Relaxed crystal structures

Zr3TaC3N (R3m), relaxed in r2SCAN:
{"group": "R3m", "cell": {"a": 3.264, "c": 31.954}, "sites": [["Zr", "3a", 0, 0, 0], ["Zr", "3a", 0, 0, 0.2472], ["Zr", "3a", 0, 0, 0.7511], ["Ta", "3a", 0, 0, 0.4996], ["C", "3a", 0, 0, 0.1277], ["C", "3a", 0, 0, 0.8724], ["C", "3a", 0, 0, 0.3737], ["N", "3a", 0, 0, 0.6234]]}
